Relaxed structures from a DFT study of an O vacancy near the interface of SiO2 on Si0.75Ge0.25(001) strained to Si

They can include metastable forms and reference structures, such as a clean host or a free molecule. Learned potentials proposed many of the starting structures, and made any amorphous part.

A reaction's end (Ge20H8O68Si113), relaxed in r2SCAN:
209
Lattice="10.8886 0 0 0 10.8886 0 0.5327 0.1803 30.2467" pbc="T T T"
O 2.804 8.166 0.116
O 8.3 2.676 0.227
Si 4.414 4.074 0.596
Si 1.647 7.068 0.56
Si 3.934 9.284 0.586
Si 1.267 1.253 0.684
Si 7.234 1.509 0.715
Si 9.132 9.067 0.744
Si 9.41 3.752 0.815
Si 7.445 7.341 0.756
Si 2.821 5.387 1.808
Si 0.094 8.167 1.949
Si 5.571 8.18 1.925
Si 2.822 10.897 1.934
Si 5.674 2.72 2.021
Si 8.308 5.491 1.968
Si 0.04 2.593 2.148
Si 8.283 10.82 2.079
Si 4.199 6.749 3.24
Si 4.205 1.37 3.305
Si 1.503 4.051 3.292
Si 1.47 9.525 3.321
Si 6.984 4.109 3.381
Si 9.698 6.776 3.366
Si 6.845 9.526 3.396
Si 9.61 1.258 3.496
Si 2.871 8.15 4.642
Si 2.874 2.737 4.693
Ge 0.147 5.389 4.749
Ge 5.53 5.42 4.729
Si 8.297 8.165 4.7
Si 8.311 2.732 4.768
Ge 0.126 10.801 4.819
Ge 5.506 10.889 4.78
Ge 1.52 1.374 6.14
Si 4.189 4.056 6.148
Ge 1.54 6.815 6.125
Ge 6.946 6.814 6.135
Si 4.156 9.477 6.135
Ge 6.932 1.389 6.17
Si 9.666 4.038 6.17
Si 9.614 9.459 6.18
Si 5.554 2.742 7.547
Si 2.876 5.43 7.54
Si 8.312 5.412 7.519
Si 11.011 8.14 7.529
Si 5.551 8.174 7.525
Si 2.85 10.857 7.529
Si 8.3 10.87 7.544
Si 0.133 2.708 7.554
Si 4.193 1.366 8.873
Si 9.646 1.355 8.921
Si 1.521 4.054 8.896
Si 6.958 4.069 8.904
Si 4.215 6.813 8.915
Si 9.661 6.777 8.884
Si 1.485 9.501 8.893
Si 6.926 9.518 8.896
Si 8.309 8.152 10.229
Si 2.895 2.728 10.279
Si 8.313 2.735 10.303
Ge 5.587 5.427 10.304
Ge 11.018 5.395 10.279
Si 2.865 8.191 10.284
Ge 5.537 10.899 10.276
Ge 11.007 10.85 10.308
Ge 1.549 1.363 11.696
Ge 6.903 1.404 11.718
Si 4.233 4.055 11.711
Si 9.671 4.058 11.718
Ge 1.532 6.783 11.688
Ge 6.991 6.827 11.714
Si 9.609 9.463 11.662
Si 4.181 9.56 11.698
Si 10.96 8.101 13.027
Si 5.577 8.238 13.022
Si 8.236 10.814 13.009
Si 11.061 2.718 13.066
Si 2.937 5.43 13.09
Si 8.355 5.431 13.116
Si 5.553 2.772 13.188
Si 2.88 10.901 13.157
Si 9.623 1.286 14.262
Si 1.445 9.426 14.342
Si 1.582 4.058 14.433
Si 4.296 6.887 14.403
Si 6.994 4.137 14.524
Si 9.67 6.803 14.522
Si 6.893 9.528 14.472
Si 4.204 1.41 14.601
Si 10.921 10.76 15.6
Si 8.394 2.652 15.715
Si 2.832 8.156 15.737
Ge 11.118 5.417 15.841
Si 8.303 8.224 15.84
Ge 5.812 5.755 15.881
Si 3.055 2.981 15.98
Ge 5.593 10.91 15.972
O 1.097 0.912 16.294
Si 10.091 3.628 16.997
Si 4.248 4.615 17.117
Si 9.449 9.776 17.121
Si 7.328 1.183 17.195
Si 1.84 6.575 17.161
Si 3.983 9.574 17.174
Si 0.826 2.015 17.453
O 2.334 2.633 17.475
Ge 7.005 7.183 17.571
O 3.062 5.613 17.69
O 8.401 10.924 17.684
H 3.044 10.497 17.872
O 5.087 4.014 18.379
H 9.651 4.007 18.352
O 10.03 8.987 18.439
O 6.878 2.064 18.499
O 1.134 7.222 18.479
Si 5.418 8.561 18.691
O 11.203 1.193 18.755
Si 6.391 3.465 19.155
O 7.617 4.532 19.241
Si 10.686 7.726 19.227
O 9.641 6.479 19.338
Si 8.063 6.079 19.536
O 5.987 9.915 19.457
O 4.994 7.545 19.929
Si 10.966 1.345 20.346
O 0.742 2.754 20.736
O 5.907 3.201 20.657
O 11.136 8.266 20.686
O 9.39 1.337 20.768
O 4.666 0.89 20.933
Si 5.686 10.53 20.929
O 0.752 10.922 21.037
O 7.808 6.34 21.144
O 3.301 3.08 21.225
O 7.079 0.171 21.522
Si 4.742 2.423 21.451
O 1.671 5.112 21.527
Si 4.737 7.787 21.522
Si 10.976 9.566 21.637
Si 1.808 3.486 21.699
Si 8.628 0.381 21.844
O 3.202 7.367 21.804
O 5.006 9.358 21.824
O 9.382 9.834 21.828
Si 2.394 6.167 22.521
O 5.719 6.948 22.503
Si 7.18 6.229 22.666
O 5.223 2.534 22.992
O 6.939 4.657 23.075
O 0.783 9.265 23.059
O 1.431 2.959 23.175
O 8.723 1.029 23.315
O 3.476 5.274 23.334
O 1.361 6.762 23.601
Si 6.139 3.507 23.906
H 1.833 3.333 23.968
O 9.879 7.677 24.102
Si 0.549 8.058 24.113
Si 8.465 7.114 24.636
O 7.146 2.568 24.748
Si 8.016 1.204 24.752
Si 3.791 5.08 24.896
O 5.158 4.235 24.968
O 7.079 10.792 25.08
H 6.23 6.659 25.234
O 2.565 4.183 25.475
H 6.425 5.986 25.465
O 8.794 5.816 25.606
O 3.873 6.516 25.622
O 7.862 8.333 25.591
O 1.038 8.502 25.579
O 9.216 1.382 25.823
H 2.593 10.487 25.843
O 5.352 8.762 25.946
Si 6.813 9.499 26.042
O 0.679 2.629 26.421
Si 1.949 9.397 26.584
Si 4.403 7.64 26.67
Si 1.959 3.526 26.826
Si 10.06 2.23 26.905
Si 8.941 5.233 27.114
O 9.281 3.637 27.175
O 3.101 8.426 27.227
O 3.113 2.618 27.501
O 5.294 4.134 27.633
O 6.905 10.121 27.558
O 1 10.032 27.731
O 1.583 4.741 27.812
O 5.228 6.826 27.819
O 5.357 1.414 27.934
O 7.536 5.486 27.88
O 10.153 6.037 27.863
O 10.244 1.227 28.174
Si 4.559 2.798 28.205
Si 5.978 5.46 28.294
Si 6.155 0.183 28.651
Si 0.531 5.528 28.75
Si 10.948 10.787 28.805
O 9.873 9.729 29.409
O 1.348 6.722 29.477
O 5.112 10.145 29.482
O 7.226 0.883 29.64
H 7.707 7.283 29.565
O 4.398 3.099 29.794
O 10.844 4.469 29.816
H 2.322 2.363 29.925
O 5.815 5.314 29.909
O 0.917 0.323 30.104

A reaction's end (Ge20H8O68Si113), relaxed in r2SCAN:
209
Lattice="10.8886 0 0 0 10.8886 0 0.5327 0.1803 30.2467" pbc="T T T"
O 2.85 8.233 0.201
O 8.378 2.76 0.293
Si 1.313 1.29 0.747
Si 4.399 4.167 0.718
Si 1.696 7.146 0.664
Si 3.957 9.362 0.688
Si 7.274 1.652 0.83
Si 7.487 7.413 0.771
Si 9.175 9.145 0.751
Si 9.515 3.799 0.894
Si 2.819 5.453 1.919
Si 2.848 0.068 2.028
Si 8.365 5.56 1.978
Si 0.116 8.249 2
Si 5.613 8.226 1.962
Si 5.704 2.829 2.116
Si 8.309 10.884 2.106
Si 0.078 2.6 2.234
Si 4.234 6.808 3.295
Si 4.243 1.434 3.363
Si 1.517 4.083 3.362
Si 7.039 4.201 3.431
Si 9.726 6.837 3.398
Si 1.488 9.582 3.386
Si 6.879 9.576 3.422
Si 9.626 1.284 3.557
Si 2.898 2.779 4.743
Si 2.89 8.192 4.682
Si 8.316 8.209 4.726
Ge 5.531 0.036 4.807
Si 8.329 2.776 4.802
Ge 0.15 5.427 4.782
Ge 5.56 5.478 4.773
Ge 0.136 10.834 4.879
Ge 1.553 6.843 6.144
Ge 1.538 1.411 6.171
Ge 6.948 1.423 6.191
Si 4.215 4.096 6.173
Si 9.678 4.074 6.2
Ge 6.966 6.866 6.165
Si 4.174 9.517 6.158
Si 9.623 9.484 6.212
Si 8.313 5.441 7.53
Si 5.558 8.206 7.542
Si 11.014 8.153 7.541
Si 2.857 10.882 7.543
Si 0.141 2.734 7.57
Si 5.559 2.762 7.559
Si 2.882 5.452 7.55
Si 8.303 10.892 7.557
Si 4.196 1.385 8.879
Si 9.651 1.371 8.918
Si 1.528 4.072 8.901
Si 6.96 4.087 8.897
Si 4.218 6.833 8.911
Si 9.66 6.793 8.889
Si 1.488 9.515 8.885
Si 6.928 9.541 8.905
Si 8.301 8.16 10.226
Si 2.888 2.734 10.277
Si 8.305 2.744 10.28
Ge 5.577 5.429 10.283
Ge 11.004 5.395 10.267
Si 2.854 8.195 10.264
Ge 5.531 10.909 10.271
Ge 11.002 10.852 10.291
Si 9.607 9.468 11.644
Ge 1.534 1.358 11.676
Ge 6.904 1.415 11.689
Si 9.658 4.048 11.693
Si 4.229 4.059 11.69
Ge 1.515 6.782 11.652
Ge 6.978 6.814 11.687
Si 4.165 9.558 11.666
Si 11.028 2.696 13.037
Si 2.898 5.417 13.042
Si 10.945 8.083 12.993
Si 5.542 8.211 12.969
Si 8.236 10.828 12.972
Si 8.331 5.405 13.081
Si 2.855 10.882 13.121
Si 5.546 2.763 13.15
Si 9.606 1.28 14.269
Si 4.232 6.875 14.341
Si 1.422 9.406 14.305
Si 1.548 4.032 14.376
Si 6.877 9.511 14.365
Si 4.188 1.389 14.531
Si 6.981 4.108 14.497
Si 9.652 6.767 14.466
Si 10.898 10.715 15.578
Si 8.37 2.634 15.732
Si 2.794 8.139 15.711
Si 8.267 8.205 15.72
Ge 11.089 5.375 15.79
Ge 5.723 5.713 15.774
Si 3.022 2.942 15.895
Ge 5.573 10.863 15.855
O 1.1 0.799 16.322
Si 10.122 3.567 16.975
Si 4.181 4.57 17.033
Si 7.278 1.081 17.11
Si 1.794 6.537 17.11
Si 3.971 9.585 17.1
Si 9.408 9.7 17.057
Ge 6.891 7.173 17.348
Si 0.845 1.952 17.431
O 2.347 2.58 17.406
O 3.013 5.57 17.629
O 8.365 10.848 17.619
H 3.058 10.529 17.799
O 4.971 3.889 18.28
O 6.69 1.852 18.419
H 9.837 3.95 18.37
O 1.06 7.132 18.436
O 9.967 8.898 18.375
Si 5.368 8.547 18.618
O 7.591 4.307 18.688
O 0.362 1.207 18.783
Si 6.319 3.328 18.963
Si 7.944 5.878 19.026
O 9.511 6.361 19.146
Si 10.576 7.602 19.142
O 6.016 9.833 19.436
O 4.776 7.557 19.792
Si 10.986 1.224 20.373
O 5.962 3.185 20.524
O 7.282 6.018 20.484
O 10.981 8.076 20.639
O 9.395 1.216 20.747
O 4.714 0.87 20.881
O 0.783 2.567 20.926
Si 5.683 10.467 20.899
O 0.71 10.719 20.955
O 3.363 3.068 21.146
Si 4.811 2.414 21.367
Si 4.62 7.74 21.404
Si 10.9 9.392 21.582
O 7.061 10.978 21.553
O 1.659 4.984 21.652
O 4.931 9.301 21.748
Si 8.625 0.275 21.834
Si 1.898 3.365 21.774
O 3.105 7.311 21.788
O 9.321 9.702 21.798
Si 7.076 6.051 22.081
O 5.665 6.844 22.262
Si 2.372 6.104 22.582
H 8.236 6.767 22.591
O 7.001 4.609 22.833
O 5.279 2.559 22.912
O 0.715 9.12 23.003
O 8.811 0.919 23.297
O 1.728 2.809 23.28
O 3.539 5.309 23.376
O 1.323 6.683 23.665
Si 6.251 3.524 23.782
H 2.14 3.262 24.022
Si 0.6 8.031 24.19
H 7.423 7.291 24.443
O 9.934 7.726 24.476
O 7.27 2.582 24.606
Si 8.164 1.242 24.734
O 5.387 4.331 24.89
Si 4.011 5.163 24.905
O 7.296 10.842 25.233
Si 8.597 7.381 25.301
O 1.294 8.572 25.535
O 2.814 4.295 25.583
O 4.212 6.618 25.567
O 9.377 1.542 25.755
H 2.744 10.608 25.938
O 8.8 5.919 25.984
O 5.663 8.836 26.022
O 8.266 8.598 26.342
Si 7.035 9.665 26.326
O 0.776 2.797 26.375
Si 2.142 9.447 26.604
Si 4.661 7.724 26.664
Si 10.206 2.3 26.904
Si 2.035 3.683 26.857
O 3.333 8.489 27.192
O 9.403 3.646 27.345
Si 8.979 5.211 27.422
O 3.06 2.73 27.658
O 5.22 4.261 27.715
O 1.584 4.919 27.782
O 5.441 6.916 27.844
O 1.152 9.971 27.779
O 6.935 10.359 27.774
O 5.311 1.55 28.025
O 10.433 1.219 28.096
O 7.576 5.322 28.2
O 10.126 6.071 28.198
Si 4.517 2.922 28.319
Si 5.998 5.51 28.424
Si 6.11 0.375 28.811
Si 11.089 10.792 28.799
Si 0.615 5.576 28.89
O 9.966 9.79 29.42
O 1.438 6.781 29.574
H 7.722 7.368 29.585
O 5.081 10.302 29.607
O 7.167 1.099 29.776
O 4.406 3.193 29.912
H 2.37 2.444 30.04
O 11.075 4.439 29.951
O 5.726 5.449 30.024
O 1.031 0.358 30.105

A reaction's end (Ge20H6O68Si113), relaxed in r2SCAN:
207
Lattice="10.8886 0 0 0 10.8886 0 0.5327 0.1803 30.2467" pbc="T T T"
O 2.805 8.174 0.105
O 8.308 2.685 0.218
Si 1.639 7.083 0.547
Si 4.408 4.093 0.595
Si 3.937 9.291 0.576
Si 1.28 1.267 0.684
Si 7.238 1.526 0.715
Si 7.451 7.358 0.749
Si 9.136 9.089 0.739
Si 9.418 3.767 0.796
Si 2.809 5.398 1.803
Si 2.834 0.02 1.93
Si 0.097 8.185 1.943
Si 5.573 8.188 1.92
Si 5.682 2.745 2.019
Si 8.317 5.505 1.957
Si 0.041 2.606 2.139
Si 8.283 10.836 2.079
Si 4.197 6.758 3.233
Si 4.215 1.386 3.3
Si 1.501 4.06 3.291
Si 1.478 9.539 3.316
Si 6.995 4.126 3.379
Si 9.703 6.79 3.36
Si 6.846 9.536 3.393
Si 9.613 1.273 3.492
Si 2.875 8.16 4.638
Si 2.877 2.748 4.688
Ge 0.147 5.4 4.747
Ge 5.532 5.431 4.724
Si 8.299 8.175 4.696
Si 8.316 2.745 4.768
Ge 0.13 10.813 4.814
Ge 5.509 10.901 4.777
Ge 1.524 1.384 6.138
Si 4.193 4.066 6.144
Ge 1.543 6.825 6.122
Ge 6.948 6.825 6.133
Si 4.159 9.488 6.133
Ge 6.937 1.399 6.168
Si 9.669 4.049 6.171
Si 9.618 9.47 6.176
Si 5.557 2.751 7.546
Si 2.879 5.438 7.537
Si 8.312 5.422 7.518
Si 11.013 8.149 7.526
Si 5.553 8.184 7.524
Si 2.852 10.866 7.527
Si 8.304 10.878 7.542
Si 0.136 2.717 7.554
Si 4.196 1.374 8.872
Si 9.649 1.363 8.921
Si 1.525 4.062 8.896
Si 6.96 4.077 8.905
Si 4.216 6.822 8.914
Si 9.663 6.786 8.883
Si 1.487 9.508 8.892
Si 6.929 9.527 8.896
Si 8.311 8.159 10.229
Si 2.897 2.735 10.279
Si 8.314 2.742 10.303
Ge 5.588 5.434 10.305
Ge 11.02 5.402 10.279
Si 2.866 8.197 10.284
Ge 5.539 10.906 10.277
Ge 11.008 10.856 10.309
Ge 1.552 1.369 11.696
Ge 6.906 1.411 11.719
Si 4.235 4.061 11.713
Si 9.674 4.064 11.719
Ge 1.532 6.79 11.69
Ge 6.993 6.832 11.715
Si 9.61 9.468 11.664
Si 4.183 9.565 11.699
Si 10.959 8.104 13.032
Si 5.579 8.242 13.025
Si 8.237 10.819 13.011
Si 11.063 2.722 13.067
Si 2.936 5.434 13.092
Si 8.357 5.435 13.118
Si 5.555 2.777 13.19
Si 2.881 10.906 13.158
Si 9.627 1.289 14.264
Si 1.445 9.431 14.344
Si 1.582 4.061 14.437
Si 4.298 6.889 14.405
Si 6.998 4.141 14.529
Si 9.669 6.804 14.53
Si 6.895 9.532 14.475
Si 4.207 1.413 14.603
Si 10.921 10.762 15.607
Si 8.398 2.652 15.717
Si 2.832 8.158 15.737
Ge 11.116 5.413 15.849
Si 8.299 8.226 15.848
Ge 5.811 5.756 15.887
Si 3.057 2.984 15.982
Ge 5.594 10.914 15.975
O 1.095 0.915 16.304
Si 10.091 3.622 17.011
Si 4.248 4.616 17.125
Si 9.448 9.776 17.129
Si 7.329 1.187 17.198
Si 1.84 6.576 17.16
Si 3.979 9.58 17.172
Si 0.833 2.012 17.469
O 2.34 2.635 17.478
Ge 6.994 7.191 17.579
O 3.061 5.616 17.692
O 8.4 10.926 17.691
H 3.038 10.505 17.865
O 5.081 4.02 18.394
H 9.634 4.003 18.36
O 10.029 8.988 18.448
O 6.878 2.073 18.497
O 1.135 7.225 18.478
Si 5.396 8.563 18.703
O 0.352 1.185 18.778
Si 6.38 3.461 19.17
Si 10.681 7.716 19.224
O 7.598 4.538 19.278
O 9.638 6.467 19.317
Si 8.057 6.088 19.534
O 5.952 9.913 19.487
O 4.952 7.538 19.925
Si 10.966 1.308 20.365
O 9.378 1.283 20.737
O 5.89 3.162 20.663
O 11.124 8.233 20.694
O 0.719 2.713 20.804
O 4.651 0.863 21.022
Si 5.668 10.503 20.973
O 7.818 6.397 21.137
O 0.739 10.881 21.063
O 3.289 3.05 21.253
Si 4.736 2.41 21.494
O 1.653 5.08 21.545
Si 4.709 7.752 21.524
O 7.067 0.142 21.553
Si 1.8 3.457 21.739
Si 10.956 9.525 21.654
Si 8.624 0.349 21.838
O 3.172 7.343 21.817
O 9.362 9.794 21.834
O 5.005 9.312 21.855
Si 2.379 6.133 22.538
O 5.684 6.873 22.478
Si 7.17 6.215 22.643
O 5.224 2.578 23.03
O 7.029 4.618 22.984
O 0.74 9.21 23.085
O 1.448 2.955 23.232
O 8.757 1.026 23.291
O 3.478 5.239 23.327
O 1.344 6.715 23.625
Si 6.215 3.535 23.888
H 1.905 3.322 23.996
O 9.847 7.606 24.145
Si 0.517 8.002 24.139
Si 8.071 1.208 24.736
O 7.197 2.571 24.732
Si 8.405 7.082 24.65
O 5.32 4.383 24.938
Si 3.889 5.114 24.876
O 7.143 10.794 25.078
O 2.711 4.193 25.518
O 3.976 6.581 25.526
O 8.656 5.773 25.617
O 7.798 8.287 25.604
O 1.008 8.45 25.604
O 9.287 1.386 25.787
H 2.578 10.432 25.81
O 5.333 8.854 25.946
Si 6.82 9.519 26.044
O 0.722 2.682 26.39
Si 4.443 7.671 26.629
Si 1.946 9.353 26.579
Si 2.012 3.552 26.83
Si 10.114 2.24 26.876
Si 8.921 5.204 27.117
O 9.296 3.618 27.16
O 3.107 8.384 27.21
O 3.11 2.605 27.543
O 5.279 4.137 27.625
O 6.935 10.136 27.559
O 5.297 6.835 27.741
O 1.023 10.003 27.737
O 1.615 4.774 27.802
O 10.161 6.027 27.806
O 5.373 1.417 27.929
O 7.558 5.43 27.957
O 10.308 1.234 28.141
Si 4.568 2.794 28.216
Si 5.981 5.458 28.28
Si 6.17 0.188 28.65
Si 0.532 5.543 28.722
Si 10.98 10.79 28.795
O 9.883 9.758 29.407
O 1.327 6.745 29.465
O 5.123 10.145 29.473
O 7.231 0.892 29.646
H 7.71 7.299 29.559
O 4.428 3.09 29.806
O 10.838 4.483 29.785
H 2.335 2.391 29.938
O 5.762 5.354 29.892
O 0.951 0.331 30.092

A reaction's end (Ge20H8O68Si113), relaxed in HSE06:
209
Lattice="10.8886 0 0 0 10.8886 0 0.5327 0.1803 30.2467" pbc="T T T"
O 2.811 8.16 0.143
O 8.3 2.678 0.254
Si 4.418 4.085 0.606
Si 1.653 7.063 0.578
Si 3.937 9.279 0.608
Si 1.273 1.245 0.7
Si 7.234 1.511 0.731
Si 9.411 3.752 0.833
Si 7.456 7.343 0.783
Si 9.142 9.073 0.761
Si 2.829 5.392 1.828
Si 5.577 8.177 1.942
Si 5.673 2.722 2.029
Si 8.311 5.49 1.989
Si 0.098 8.163 1.962
Si 2.819 10.886 1.953
Si 8.284 10.822 2.091
Si 0.045 2.59 2.157
Si 4.203 1.371 3.311
Si 1.508 4.048 3.3
Si 4.202 6.752 3.256
Si 1.471 9.518 3.336
Si 6.983 4.107 3.391
Si 9.701 6.777 3.378
Si 6.85 9.525 3.406
Si 9.612 1.26 3.504
Si 2.877 2.737 4.699
Ge 5.531 5.419 4.739
Si 2.875 8.149 4.653
Si 8.3 8.166 4.706
Si 8.313 2.733 4.774
Ge 0.152 5.387 4.755
Ge 0.125 10.799 4.827
Ge 5.506 10.891 4.784
Ge 1.521 1.374 6.144
Ge 1.542 6.813 6.132
Ge 6.948 6.815 6.141
Si 4.157 9.479 6.141
Ge 6.933 1.389 6.174
Si 9.667 4.037 6.174
Si 4.189 4.055 6.155
Si 9.613 9.459 6.187
Si 5.555 2.743 7.549
Si 2.878 5.428 7.544
Si 8.315 5.411 7.52
Si 11.011 8.14 7.53
Si 5.551 8.176 7.528
Si 2.851 10.857 7.531
Si 8.3 10.869 7.546
Si 11.02 2.709 7.556
Si 4.193 1.367 8.871
Si 9.644 1.356 8.919
Si 1.521 4.053 8.896
Si 6.96 4.069 8.902
Si 4.213 6.815 8.914
Si 9.66 6.778 8.881
Si 1.486 9.5 8.89
Si 6.926 9.518 8.895
Si 8.309 8.152 10.223
Si 2.895 2.728 10.273
Si 8.311 2.735 10.299
Ge 5.588 5.428 10.298
Ge 11.018 5.396 10.275
Si 2.863 8.192 10.28
Ge 5.537 10.901 10.272
Ge 11.006 10.85 10.301
Ge 1.549 1.362 11.687
Ge 6.902 1.406 11.716
Si 4.232 4.054 11.702
Si 9.668 4.059 11.709
Ge 1.531 6.785 11.686
Ge 6.989 6.828 11.707
Si 9.608 9.462 11.654
Si 4.177 9.561 11.691
Si 10.956 8.105 13.021
Si 5.571 8.239 13.01
Si 8.236 10.809 13
Si 11.058 2.72 13.051
Si 2.939 5.428 13.08
Si 8.353 5.43 13.104
Si 2.878 10.901 13.149
Si 5.548 2.774 13.179
Si 9.626 1.286 14.245
Si 1.444 9.43 14.335
Si 1.579 4.056 14.415
Si 4.293 6.887 14.39
Si 6.99 4.139 14.509
Si 9.662 6.806 14.507
Si 6.888 9.526 14.457
Si 4.199 1.411 14.589
Si 10.915 10.762 15.588
Si 8.392 2.649 15.686
Si 2.832 8.155 15.724
Ge 11.115 5.418 15.814
Si 8.287 8.218 15.826
Ge 5.811 5.759 15.869
Si 3.043 2.98 15.964
Ge 5.59 10.909 15.953
O 1.081 0.901 16.307
Si 10.084 3.63 16.965
Si 4.24 4.614 17.097
Si 1.835 6.572 17.14
Si 9.435 9.772 17.094
Si 7.326 1.187 17.168
Si 3.985 9.572 17.159
Si 0.815 2.022 17.445
O 2.322 2.636 17.453
Ge 6.997 7.181 17.569
O 3.054 5.611 17.665
O 8.395 10.925 17.652
H 3.044 10.495 17.851
H 9.626 4.022 18.309
O 5.086 4.019 18.354
O 10.021 8.977 18.402
O 6.876 2.078 18.462
O 1.12 7.218 18.452
Si 5.407 8.564 18.689
O 11.197 1.233 18.764
Si 6.381 3.465 19.135
O 7.605 4.532 19.243
Si 10.677 7.727 19.201
O 9.635 6.482 19.326
Si 8.062 6.074 19.533
O 5.962 9.918 19.458
O 4.983 7.55 19.924
Si 10.959 1.356 20.354
O 5.884 3.183 20.628
O 11.13 8.281 20.651
O 9.386 1.337 20.775
O 0.727 2.758 20.772
Si 5.678 10.523 20.935
O 4.66 0.879 20.959
O 0.746 10.925 21.025
O 7.824 6.336 21.141
O 3.289 3.064 21.242
O 7.079 0.154 21.513
Si 4.735 2.418 21.451
O 1.674 5.107 21.546
Si 4.742 7.78 21.518
Si 10.972 9.568 21.616
Si 1.804 3.483 21.723
Si 8.624 0.373 21.841
O 3.213 7.352 21.808
O 5.007 9.348 21.828
O 9.382 9.832 21.815
Si 2.398 6.165 22.532
O 5.737 6.945 22.486
Si 7.196 6.231 22.661
O 5.231 2.551 22.982
O 0.775 9.258 23.035
O 6.954 4.662 23.073
O 1.431 2.965 23.2
O 8.713 1.009 23.314
O 3.474 5.275 23.351
O 1.364 6.772 23.6
Si 6.149 3.515 23.898
H 1.84 3.333 23.988
O 9.887 7.681 24.123
Si 0.553 8.069 24.107
Si 8.469 7.122 24.646
O 7.151 2.568 24.734
Si 8.019 1.205 24.751
Si 3.802 5.078 24.907
O 5.174 4.242 24.965
O 7.083 10.803 25.105
H 6.22 6.684 25.172
H 6.437 6.025 25.432
O 2.584 4.181 25.496
O 8.788 5.83 25.623
O 3.887 6.513 25.628
O 7.862 8.347 25.587
O 1.058 8.532 25.559
O 9.227 1.399 25.806
H 2.614 10.506 25.874
O 5.359 8.762 25.958
Si 6.815 9.506 26.056
O 0.692 2.629 26.428
Si 1.961 9.403 26.588
Si 4.413 7.636 26.674
Si 1.967 3.526 26.841
Si 10.069 2.231 26.898
Si 8.948 5.233 27.124
O 9.295 3.639 27.169
O 3.107 8.42 27.221
O 3.118 2.623 27.523
O 5.31 4.124 27.647
O 6.895 10.123 27.573
O 1.002 10.017 27.736
O 1.578 4.734 27.826
O 5.239 6.816 27.815
O 7.546 5.477 27.897
O 10.159 6.032 27.875
O 5.35 1.412 27.968
O 10.246 1.211 28.153
Si 4.562 2.801 28.225
Si 5.987 5.454 28.302
Si 6.155 0.182 28.674
Si 0.532 5.523 28.766
Si 10.954 10.784 28.803
O 9.886 9.733 29.429
O 1.358 6.706 29.499
O 5.122 10.144 29.514
H 7.723 7.276 29.595
O 7.226 0.884 29.659
O 4.394 3.118 29.807
O 10.838 4.475 29.834
O 5.816 5.319 29.915
H 2.363 2.357 29.965
O 0.925 0.341 30.091
